Relaxed structures: amorphous Mg0.8Tb0.2O0.67N0.29 on 4H-SiC

The learned potential PET-MAD made the insulator by melting and quenching. DFT then relaxed each cell, the stacks only partly.

A cell of the glass alone (Mg52N19O43Tb13), relaxed in r2SCAN:
127
Lattice="11.8469 -0.1053 0.1668 -0.1053 11.5458 -0.1333 0.1668 -0.1333 11.7618" pbc="T T T"
N 4.165 6.557 0.04
Mg 0.942 7.251 0.014
Mg 1.665 10.165 0.12
O 6.343 10.688 0.097
Mg 6.186 5.954 0.306
N 8.311 1.625 0.634
O 10.908 7.396 0.716
Mg 3.85 8.349 0.948
N 11.321 10.728 0.935
Mg 10.835 5.419 1.005
Mg 9.08 7.749 1.114
N 1.095 5.444 1.226
Tb 8.716 10.983 1.22
Mg 9.857 2.914 1.271
Tb 2.796 1.817 1.391
O 7.436 6.892 1.379
O 11.788 2.103 1.546
N 6.068 4.27 1.606
O 1.815 8.673 1.558
Tb 3.828 5.004 1.725
N 4.822 1.035 1.86
Mg 5.621 10.778 2.024
Tb 6.76 2.228 2.267
Mg 0.11 0.515 2.569
Mg 7.758 5.283 2.633
Mg 1.608 6.964 2.699
Tb 11.292 9.003 2.726
N 4.691 9.063 2.677
Tb 0.52 3.851 2.785
N 9.892 4.478 2.75
Tb 6.846 8.352 2.988
N 7.396 10.647 3.007
O 2.131 0.334 3.099
O 9.25 8.316 3.057
Mg 2.804 9.987 3.099
N 2.605 3.132 3.338
O 3.264 6.314 3.478
Mg 4.046 1.418 3.731
O 0.106 7.444 3.755
O 11.341 10.735 4.083
Mg 9.586 2.938 4.152
Mg 10.675 5.902 4.154
O 7.494 6.526 4.201
N 7.743 2.297 4.322
Mg 4.03 7.936 4.361
O 11.374 2.044 4.581
Mg 1.643 1.72 4.769
O 0.308 4.878 4.818
Tb 2.811 4.693 5.016
Mg 8.836 7.738 5.047
N 2.594 9.245 5.016
Tb 7.18 0.17 5.114
Mg 0.845 10.306 5.291
N 4.993 1.085 5.411
Mg 6.287 2.908 5.538
Mg 6.432 5.858 5.636
Mg 10.702 0.317 5.807
N 4.936 4.451 5.895
O 5.266 7.514 5.908
O 10.1 6.56 5.967
O 1.915 0.319 6.077
Mg 11.847 3.287 6.321
Mg 0.209 6.238 6.287
Tb 3.765 10.864 6.327
O 8.881 0.263 6.587
N 1.984 3.082 6.57
Mg 2.114 8.139 6.646
O 8.338 8.83 6.598
O 2.375 6.187 6.8
O 11.289 10.278 6.841
Tb 4.094 2.659 7.106
Mg 4.338 6.083 7.084
Mg 6.344 8.612 7.137
O 6.019 10.579 7.108
O 7.401 5.569 7.34
Mg 10.295 8.584 7.292
O 11.185 1.717 7.412
O 6.614 2.333 7.496
O 0.268 7.811 7.525
Mg 1.328 1.32 7.635
Mg 9.368 5.606 7.568
Mg 7.978 10.483 7.729
Mg 8.576 1.74 7.827
O 11.559 4.727 7.897
O 2.676 9.38 8.085
Mg 1.835 4.477 8.274
O 3.811 0.782 8.425
Mg 7.032 3.958 8.442
Mg 0.55 9.549 8.512
Mg 10.857 -0.064 8.593
Mg 5.932 0.735 8.552
O 4.864 6.8 8.776
O 8.982 3.428 8.874
O 3.735 3.924 8.949
Mg 11.132 3.025 9.032
Mg 6.921 6.582 9.001
O 0.946 -0.065 9.057
O 7.034 8.599 9.131
O 7.857 0.412 9.198
Mg 11.582 6.424 9.206
O 10.336 9.599 9.209
N 9.501 6.61 9.34
Mg 2.758 10.942 9.404
Tb 3.11 7.849 9.693
O 1.189 3.001 9.806
Mg 8.873 8.447 9.836
O 10.538 1.328 9.969
O 1.489 6.025 9.981
Mg 3.365 2.183 10.08
Mg 4.625 5.281 10.055
N 6.689 4.827 10.283
Mg 8.858 4.996 10.324
O 5.541 1.445 10.528
O 1.016 8.768 10.47
Mg 9.104 2.341 10.617
Mg 5.923 9.177 10.623
N 3.925 9.516 10.944
Mg 7.234 0.531 11.02
Tb 0.381 0.992 11.081
Mg 1.815 4.409 11.155
Mg 11.005 9.19 11.24
N 2.62 0.469 11.323
Mg 5.787 3.206 11.458
O 10.096 3.994 11.473
Mg 4.666 -0.076 11.668
O 3.6 3.414 11.725
O 9.026 9.087 11.682

A cell of the glass alone (Mg52N19O43Tb13), relaxed in r2SCAN:
127
Lattice="11.7123 -0.1889 -0.1335 -0.1889 12.055 -0.084 -0.1335 -0.084 11.9339" pbc="T T T"
O 10.915 -0.082 -0.122
Mg 3.037 9.47 -0.051
Tb 9.91 1.839 0.082
N 5.915 4.374 0.078
O 6.098 10.576 0.403
Mg 1.377 3.101 0.516
Mg 8.102 7.57 0.514
O 9.789 8.78 0.521
Mg 7.866 4.406 0.901
O 2.547 1.653 0.962
N 9.383 5.865 0.99
Mg 10.744 10.441 1.017
O 8.026 2.338 1.07
Mg 4.709 7.057 1.06
Mg 11.009 7.296 1.082
Mg 10.909 4.505 1.237
Mg 2.914 11.849 1.376
N 1.239 10.694 1.532
O 3.881 8.874 1.581
Tb 6.702 0.446 1.708
O 1.18 4.605 1.744
O 6.583 7.604 1.803
Mg 5.804 9.442 1.947
Mg 5.227 4.262 2.027
O 10.582 2.798 2.148
O 4.078 5.875 2.424
O 4.664 0.386 2.551
Mg 2.121 9.142 2.6
Mg 3.307 1.957 2.812
O 10.252 11.004 2.772
Mg 8.723 2.728 2.891
O 7.271 4.297 2.912
Mg 2.035 5.987 2.866
N 0.537 7.642 2.925
O 6.78 10.698 3.197
Mg 0.459 11.911 3.279
Mg 0.528 3.229 3.373
Tb 7.453 6.478 3.438
Mg 8.609 11.537 3.589
N 4.354 3.38 3.729
Tb 10.756 8.975 3.869
N 7.831 1.273 3.965
O 8.816 8.04 3.964
N 1.687 1.554 4.074
Mg 10.925 5.837 4.529
Mg 5.405 11.81 4.468
Tb 4.393 5.571 4.576
O 2.67 9.257 4.581
O 5.873 7.489 4.743
Tb 6.203 2.894 4.762
Mg 1.446 7.75 4.89
N 2.343 6.027 4.983
O 0.259 10.815 4.998
N 0 4.119 5.122
Tb 7.366 9.291 5.153
Mg 4.314 8.653 5.428
Mg 3.336 2.176 5.461
O 11.37 7.522 5.537
O 8.918 10.907 5.455
Mg 0.624 2.143 5.742
O 5.403 10.267 5.741
Mg 2.049 10.734 5.693
O 9.447 5.548 5.845
N 5.116 1.259 5.918
N 6.03 4.815 6.017
Mg 10.729 11.365 6.138
Tb 8.55 1.059 6.206
O 10.72 1.264 6.354
Mg 10.3 3.739 6.398
Tb 1.453 4.87 6.617
Mg 7.896 4.897 6.712
Mg 6.062 6.888 6.8
O 8.601 3.12 7.095
N 2.012 2.699 7.234
N 7.484 8.572 7.297
N 4.332 7.882 7.407
Tb 10.496 6.812 7.49
Mg 5.611 9.56 7.66
N 2.089 10.764 7.694
O 7.668 0.01 7.89
Mg 2.487 8.554 7.926
Mg 8.496 10.289 7.883
O 10.417 10.745 7.935
Tb 5.502 0.718 8.038
Mg 5.757 4.24 7.985
O 11.312 4.652 7.977
Mg 2.073 0.717 8.206
O 0.6 8.016 8.268
O 7.117 5.678 8.402
Mg 0.339 10.024 8.47
Mg 3.215 3.217 8.851
O 6.401 2.622 9.003
Mg 8.371 2.904 9.019
Mg 7.728 7.471 8.984
O 4.321 4.84 9.129
O 3.692 1.306 9.261
N 5.355 10.723 9.294
Mg 3.298 10.551 9.365
Tb 0.216 3.058 9.521
O 9.6 7.214 9.546
Tb 4.392 7.177 9.671
Mg 10.423 11.764 9.675
O 9.418 1.377 9.805
Mg 7.757 0.037 9.87
O 0.866 0.85 9.909
N 2.751 8.679 10.036
O 8.435 10.314 9.958
Mg 0.805 8.06 10.261
Mg 6.797 5.394 10.447
O -0.105 9.898 10.414
Mg 9.782 8.982 10.519
O 8.368 4.113 10.613
Mg 6.597 9.569 10.642
N 2.13 3.561 10.655
N 6.577 7.499 10.703
Mg 9.862 5.606 10.829
Mg 2.682 1.4 10.914
Mg 4.974 11.601 11.035
Mg 6.563 2.679 11.064
Mg 4.016 4.488 11.084
O 6.58 0.795 11.304
O 2.994 11.412 11.308
O 11.163 3.386 11.418
O 0.053 6.648 11.461
Mg 0.761 11.375 11.467
O 3.376 6.264 11.553
Mg 1.593 5.511 11.673

A cell of the glass alone (Mg52N19O43Tb13), relaxed in r2SCAN:
127
Lattice="11.6241 -0.1225 -0.0128 -0.1225 12.0282 -0.1158 -0.0128 -0.1158 11.8492" pbc="T T T"
Mg 6.807 11.573 0.032
Tb 3.893 0.335 0.081
Tb 11.043 4.635 0.236
O 2.647 6.928 0.246
O 3.089 2.435 0.327
Mg 5.513 3.098 0.317
O 8.067 7.357 0.296
O 11.466 11.744 0.31
O 4.368 4.792 0.42
O 5.215 7.715 0.423
Tb 3.411 9.082 0.352
Tb 0.911 1.844 0.452
O 7.39 3.629 0.595
O 10.301 2.312 0.939
Mg 7.909 5.516 1.293
Tb 9.318 9.204 1.263
O 7.087 10.067 1.389
Mg 9.827 0.415 1.467
Mg 4.288 6.327 1.673
N 11.503 8.469 1.659
Mg 3.302 3.728 1.866
Mg 1.538 7.396 1.947
N 3.006 11.491 1.902
O 1.106 3.854 1.965
Tb 0.662 10.688 1.986
O 9.757 5.11 2.147
Mg 7.214 2.635 2.343
O 5.176 2.684 2.307
O 6.293 5.96 2.338
O 3.223 8.341 2.503
Tb 6.571 8.052 2.565
Mg 11.077 2.816 2.684
Mg 10.521 6.886 2.743
O 8.159 0.983 2.823
O 0.433 1.237 2.77
O 10.074 10.925 2.766
N 8.759 7.956 3.238
Mg 4.748 1.005 3.328
Mg 7.266 11.306 3.281
Mg 5.592 4.455 3.363
N 3.623 5.291 3.414
O 0.719 6.547 3.498
Mg 2.132 0.819 3.607
Mg 1.596 4.845 3.712
Tb 3.499 10.229 3.782
Mg 9.154 4.506 4.019
O 1.189 11.181 4.109
Mg 11.179 0.155 4.223
N 7.284 3.648 4.234
Mg 9.662 9.541 4.214
Mg 3.343 7.333 4.253
N 5.436 11.449 4.301
O 10.183 2.735 4.396
O 5.27 8.41 4.362
Mg 8.364 1.962 4.614
N 3.5 1.44 4.881
Mg 8.514 7.066 5.047
O 8.094 10.403 4.959
O 2.257 8.797 5.162
Mg 6.262 9.927 5.425
Mg 3.679 4.865 5.457
O 10.895 8.962 5.547
N 10.016 5.632 5.564
Tb 0.228 7.215 5.609
N 1.628 4.413 5.795
Mg 0.855 10.312 5.8
O 10.805 11.824 5.968
Mg 6.687 4.445 6.129
Mg 5.37 7.482 6.099
Tb 5.429 1.451 6.188
Mg 2.623 2.623 6.24
Mg 8.91 11.596 6.201
O 7.827 1.093 6.302
Tb 11.16 3.63 6.267
O 3.586 6.674 6.301
N 7.135 6.586 6.443
N 4.818 3.647 6.647
Mg 2.726 8.409 7.031
Mg 4.122 10.786 6.958
Mg 8.817 5.63 7.219
N 5.46 9.235 7.3
Mg 2.097 5.727 7.502
N 2.217 10.462 7.635
O 7.915 4.001 7.715
Mg 11.503 0.489 7.838
O 1.588 1.896 7.806
Mg 8.381 2.116 7.845
N 0.998 7.435 7.834
O 10.293 2.018 7.901
N 4.934 0.318 8.216
O 11.471 4.484 8.272
Tb 6.999 7.684 8.433
Mg 2.802 0.535 8.478
Mg 4.645 4.523 8.491
Mg 0.632 9.337 8.607
Mg 11.092 6.296 8.822
O 9.024 6.654 8.866
Mg 1.395 3.532 8.958
Mg 5.808 10.49 9.014
O 10.946 10.958 8.985
Mg 10.502 3.22 9.398
N 2.819 5.013 9.356
O 5.882 6.053 9.463
Mg 3.039 10.287 9.606
Mg 5.864 1.484 9.68
O 7.744 2.027 9.665
O 7.449 9.614 9.78
Tb 7.373 4.276 9.87
O 5.226 3.312 10.056
Mg 9.267 10.6 10.15
Mg 1.732 6.576 10.334
O 2.306 0.167 10.363
Mg 0.564 11.09 10.541
O 0.459 3.101 10.639
N 1.623 9.275 10.61
O 9.37 4.003 10.725
Mg 9.405 7.164 10.719
N 11.351 6.342 10.846
Mg 3.374 3.74 10.856
N 4.791 10.265 10.856
Mg 4.574 6.179 10.959
O 10 9.03 11.018
Mg 8.645 2.098 11.505
Mg 0.096 8.339 11.518
Mg 6.51 8.789 11.458
O 8.753 -0.069 11.662
O 5.891 1.048 11.69

A cell of the glass alone (Mg52N19O43Tb13), relaxed in r2SCAN:
127
Lattice="11.7709 -0.049 -0.0598 -0.049 11.9597 -0.1331 -0.0598 -0.1331 11.5306" pbc="T T T"
Mg 5.027 4.382 -0.061
Mg 11.254 6.219 -0.054
O 0.491 11.938 -0.039
Tb 6.502 1.304 0.224
Mg 7.146 9.901 0.152
O 4.641 11.822 0.154
Mg 2.783 0.552 0.51
Mg 8.398 6.433 0.495
O 3.404 8.103 0.452
Mg 4.968 6.895 0.802
O 10.29 1.87 0.865
O 3.505 5.327 0.905
N 8.177 11.659 0.909
N 2.253 2.444 1.163
Mg 9.638 8.625 1.187
O 11.425 9.464 1.298
Mg 1.691 4.501 1.447
N 5.806 3.118 1.459
N 10.266 6.695 1.596
O 2.624 10.685 1.631
Mg 0.325 2.199 1.745
Tb 9.796 4.256 1.699
O 6.138 9.74 2.095
Mg 2.783 8.73 2.18
Mg 6.369 4.954 2.346
Mg 9.3 1.018 2.437
Mg 11.692 7.8 2.448
Tb 0.61 11.176 2.351
Tb 3.878 2.999 2.635
Mg 7.856 10.558 2.646
N 0.003 4.063 2.707
O 8.199 5.438 2.676
N 5.396 6.677 2.735
O 1.687 7.149 2.765
Mg 3.471 6.27 3.061
O 8.631 8.709 3.062
Tb 4.572 10.957 3.095
Mg 6.665 8.106 3.229
O 11.607 1.054 3.37
Mg 6.649 2.424 3.352
O 4.897 1.246 3.534
Mg 9.374 6.826 3.496
N 8.898 2.615 3.705
O 2.726 4.588 3.748
Mg 0.875 5.486 3.806
O 3.372 9.302 3.962
Mg 10.996 2.849 4.093
O 11.067 7.63 4.316
N 0.415 10.327 4.343
N 8.514 11.439 4.269
N 6.151 4.074 4.441
Mg 8.153 4.45 4.433
Mg 5.474 6.03 4.718
Tb 10.101 9.701 4.859
O 3.615 6.914 5.062
Tb 1.615 8.3 5.097
Mg 4.501 1.024 5.397
O 6.517 7.684 5.373
N 5.094 10.988 5.365
Tb 0.57 0.334 5.546
O 9.053 5.831 5.488
Mg 4.695 8.635 5.493
Tb 9.045 1.226 5.576
Mg 2.92 5.202 5.725
O 0.914 5.931 5.693
Mg 7.06 10.919 5.686
O 2.677 0.665 5.963
O 11.216 2.425 6.081
Mg 10.755 6.681 6.076
Mg 5.962 3.718 6.421
O 10.421 11.466 6.45
Mg 3.254 10.779 6.558
Mg 8.018 8.108 6.667
Mg 0.32 4.349 6.828
O 9.98 8.46 6.818
O 4.745 5.208 6.909
O 7.622 0.61 7.105
O 4.827 2.105 7.076
N 1.753 9.229 7.118
O 2.219 3.99 7.212
Mg 5.83 6.717 7.373
O 7.565 9.92 7.402
Mg 8.781 5.205 7.47
O 4.808 8.314 7.544
Mg 5.749 0.42 7.644
Mg 0.139 10.368 7.709
Tb 2.607 1.937 7.842
N 10.931 5.586 7.909
Mg 9.024 11.235 7.886
O 0.858 0.359 7.959
Mg 11.08 1.593 7.984
N 7.34 3.751 8.044
O 4.439 11.065 8.073
O 7.654 6.938 8.233
Mg 3.468 5.053 8.404
Mg 5.83 9.692 8.378
Mg 0.855 6.878 8.458
Mg 3.132 8.634 8.536
Mg 7.867 1.826 8.789
Mg 5.517 2.917 8.883
O 2.707 6.682 9.074
Tb 9.906 7.965 9.22
N 9.673 0.907 9.322
O 0.496 2.694 9.318
O 10.814 10.084 9.351
O 5.9 1.067 9.503
Mg 11.364 4.425 9.59
O 3.959 3.715 9.758
Mg 4.112 11.811 9.76
Mg 0.84 0.75 9.911
O 2.725 1.17 10.024
O 2.776 10.031 10.037
Mg 7.705 4.471 10.073
Mg 6.855 7.483 10.074
N 0.124 7.542 10.264
O 5.783 9.202 10.317
Mg 9.594 2.537 10.719
O 7.666 2.6 10.669
Mg 2.212 3.089 10.699
N 9.707 4.635 10.89
Tb 0.842 9.513 10.874
Mg 2.326 6.447 11.019
Tb 9.947 11.584 10.992
O 1.023 4.869 11.136
N 8.493 8.3 11.052
N 6.414 5.785 11.184
Mg 4.134 9.681 11.388

A cell of the glass alone (Mg52N19O43Tb13), relaxed in r2SCAN:
127
Lattice="12.066 0.0975 -0.0062 0.0975 11.8475 0.2122 -0.0062 0.2122 11.8501" pbc="T T T"
Mg 4.904 5.408 0.189
O 11.01 9.295 0.234
O 8.721 3.076 0.301
Mg 1.343 6.176 0.276
Mg 9.11 9.946 0.505
Mg 10.387 4.279 0.597
N 3.031 1.171 0.758
O 8.417 8.071 0.888
O 5.426 7.147 1.025
O 6.472 1.33 1.129
O 11.607 6.167 1.119
Mg 10.356 7.636 1.088
O 0.052 3.24 1.237
N 1.492 10.592 1.272
Mg 3.609 11.02 1.266
Mg 11.5 11.081 1.419
Tb 4.571 2.439 1.61
O 4.791 4.651 2.029
Tb 3.569 8.005 1.955
Tb 1.253 1.439 2.178
Tb 7.692 3.133 2.226
O 1.98 6.146 2.223
O 9.407 10.246 2.441
O 9.666 4.262 2.546
Mg 0.615 4.591 2.476
N 11.212 0.739 2.565
Mg 5.967 6.188 2.814
Mg 8.414 8.621 2.792
Mg 0.297 6.987 3.093
N 4.002 9.978 3.119
Mg 6.602 0.588 3.242
Mg 10.36 2.502 3.155
O 10.239 7.625 3.156
Mg 3.315 5.077 3.325
Mg 1.869 10.317 3.311
O 2 3.407 3.352
Mg 9.578 11.826 3.497
N 8.366 1.651 3.666
N 4.967 1.754 3.749
O 7.064 4.734 3.716
O 4.341 6.873 3.724
O 7.188 7.536 3.819
Tb 9.054 5.801 3.925
O 0.902 8.665 4.049
N 1.822 0.327 4.143
Mg 5.627 9.209 4.152
O 0.09 5.378 4.3
Mg 4.014 11.718 4.369
O 7.006 10.75 4.519
Mg 11.803 0.668 4.551
Mg 3.177 2.346 4.561
Mg 5.764 3.479 4.714
Tb 10.867 9.159 4.722
O 11.182 2.618 4.939
Mg 0.78 3.48 5.04
O 3.999 4.391 5.208
N 10.344 11.248 5.477
Tb 4.466 6.63 5.853
Mg 7.228 7.592 5.865
Mg 1.565 8.442 5.934
O 9.003 8.448 5.911
Tb 8.378 1.504 5.98
Mg 8.529 10.354 5.951
O 2.077 2.413 6.146
O 9.297 5.513 6.067
Mg 0.544 6.045 6.126
Mg 2.081 0.178 6.176
N 5.518 8.798 6.201
Mg 10.607 3.977 6.314
Mg 6.083 10.958 6.328
O 6.592 2.853 6.398
O 2.38 6.68 6.391
O 11.762 7.953 6.522
N 4.279 11.836 6.565
Mg 2.764 4.212 6.818
O 6.362 6.061 6.925
O 1.976 9.972 6.939
Mg 9.966 7.113 6.983
Mg 7.655 4.454 7.125
Mg 3.892 9.854 7.123
O 9.266 3.008 7.217
N 0.347 4.398 7.226
Mg 11.023 11.348 7.384
Tb 4.974 1.771 7.538
N 7.738 11.432 7.469
O 0.53 0.304 7.602
Tb 1.051 2.397 8.215
Mg 5.93 8.625 8.209
N 3.394 3.254 8.487
Mg 11.651 8.541 8.57
O 10.351 10.032 8.643
Mg 1.822 10.633 8.814
O 10.599 6.879 8.852
Mg 6.259 6.052 8.994
N 4.268 9.281 9.035
Mg 9.374 3.444 9.092
Mg 8.467 9.691 9.062
Mg 7.543 0.336 9.169
Mg 11.859 5.307 9.154
N 7.703 4.67 9.269
N 7.424 7.87 9.355
Mg 8.848 6.366 9.63
N 5.643 1.053 9.723
O 8.645 1.778 9.835
Mg 3.377 4.759 9.837
O 0.671 9.469 9.848
O 4.581 6.277 10.114
Mg 4.547 10.947 10.059
O 2.768 11.733 10.107
Mg 3.467 7.901 10.159
O 1.347 2.149 10.349
N 10.863 3.962 10.349
Mg 11.066 10.605 10.384
Tb 3.587 1.916 10.451
O 1.559 5.253 10.54
Tb 6.983 3.012 10.666
N 7.887 10.659 10.857
O 11.254 0.374 11.22
Mg 10.09 1.989 11.164
Mg 0.595 3.619 11.223
Mg 1.277 0.392 11.251
O 4.796 3.759 11.291
Tb 6.621 8.726 11.405
O 2.42 7.961 11.801
Mg 1.046 9.347 11.785
Mg 6.458 11.903 11.818
O 5.085 10.463 11.949

A cell of the glass alone (Mg52N19O43Tb13), relaxed in r2SCAN:
127
Lattice="12.0669 0.1047 0.0695 0.1047 11.7747 0.1318 0.0695 0.1318 11.7123" pbc="T T T"
Mg 7.468 4.724 0.164
Mg 5.617 6.746 0.243
O 0.661 6.791 0.243
O 11.804 4.363 0.272
Mg 11.578 8.865 0.343
Mg 8.749 11.217 0.362
Mg 11.282 0.59 0.524
Mg 5.709 11.083 0.735
O 3.728 2.372 0.753
Mg 3.929 4.371 0.788
O 9.244 5.488 0.813
N 1.538 9.361 1.133
Mg 11.123 6.05 1.154
O 7.458 3.281 1.525
Tb 8.282 7.6 1.579
Tb 1.207 3.859 1.72
Mg 8.999 1.856 1.846
Mg 3.466 9.87 1.895
O 5.73 0.857 1.954
N 10.62 7.98 1.99
O 2.811 5.333 2.144
O 8.322 9.965 2.073
N 5.954 6.663 2.193
O 5.409 9.956 2.263
Mg 3.859 1.252 2.361
Tb 1.461 7.351 2.42
Mg 8.949 4.506 2.543
N 11.161 11.615 2.468
Mg 0.95 10.759 2.719
Mg 10.13 9.899 2.873
O 2.839 11.494 2.927
O 11.983 5.371 2.958
Mg 6.479 2.373 3.059
O 10.052 3.016 3.178
Mg 5.514 8.339 3.207
O 8.036 1.166 3.348
Mg 4.139 6.15 3.268
O 3.477 8.061 3.337
O 1.003 2.508 3.406
Mg 11.383 1.434 3.523
Tb 7.009 11.111 3.486
Mg 6.637 5.534 3.648
N 8.529 6.193 3.73
O 4.41 2.575 3.792
Tb 10.639 6.994 3.991
O 7.161 3.707 4.428
O 0.678 7.604 4.449
Mg 2.584 2.667 4.639
Mg 8.914 2.233 4.732
O 0.771 10.748 4.834
Tb 11.901 3.976 4.942
Mg 2.615 11.445 4.855
O 5.056 5.516 4.974
Mg 7.979 7.836 5.076
Mg 5.326 3.571 5.218
N 6.018 8.475 5.227
N 9.848 8.857 5.244
Mg 3.812 8.544 5.268
O 10.909 1.79 5.481
Mg 8.488 4.963 5.491
Mg 11.995 9.236 5.55
N 7.305 11.476 5.766
N 1.749 4.485 5.902
O 10.457 5.358 5.992
O 3.818 10.383 5.987
Mg 0.207 0.348 6.093
N 2.122 1.215 6.068
Mg 1.286 6.687 6.118
Mg 5.794 10.257 6.268
Mg 3.679 5.289 6.511
Mg 5.949 6.742 6.482
O 3.138 7.202 6.455
O 8.616 2.915 6.636
O 7.954 6.469 6.701
Tb 9.111 10.546 6.684
O 4.36 3.41 6.885
Mg 7.072 1.249 6.952
Mg 2.369 2.954 7.164
Tb 10.11 7.447 7.343
N 0.203 8.178 7.27
Mg 9.975 1.489 7.435
O 10.957 11.474 7.54
Tb 3.303 11.7 7.728
O 5.324 0.52 7.839
Tb 9.813 4.373 8.076
O 8.32 0.592 8.32
Mg 3.472 7.572 8.316
Mg 1.313 9.546 8.287
Mg 4.719 2.317 8.438
N 5.143 6.193 8.358
O 9.281 9.184 8.443
O 11.074 2.628 8.711
O 1.316 11.43 8.742
O 2.772 2.091 8.936
O 3.2 9.489 8.896
Mg 0.653 1.423 9.136
Mg 0.258 7.344 9.098
N 10.803 6.135 9.2
Mg 6.409 7.505 9.312
O 6.375 9.504 9.288
Mg 10.813 10.272 9.28
Mg 6.679 11.47 9.288
Mg 6.456 4.552 9.397
O 6.231 2.594 9.522
O 2.074 6.651 9.482
Mg 8.124 1.705 9.982
N 8.528 4.22 9.97
Mg 3.916 5.688 10.099
O 0.476 9.149 10.102
Mg 8.31 9.197 10.18
Mg 4.632 9.48 10.247
Mg 9.229 6.196 10.486
Mg 0.97 5.407 10.673
Mg 2.545 2.472 10.907
Tb 10.493 3.304 10.867
O 4.19 7.677 10.947
N 6.966 0.251 11.049
N 7.626 7.412 11.02
Tb 1.926 10.957 11.009
O 2.553 4.434 11.129
Mg 2.175 7.964 11.086
O 9.956 10.056 11.072
N 0.9 1.248 11.159
N 5.549 4.855 11.285
O 4.048 10.804 11.572
N 9.58 1.512 11.664
Tb 5.967 2.345 11.767
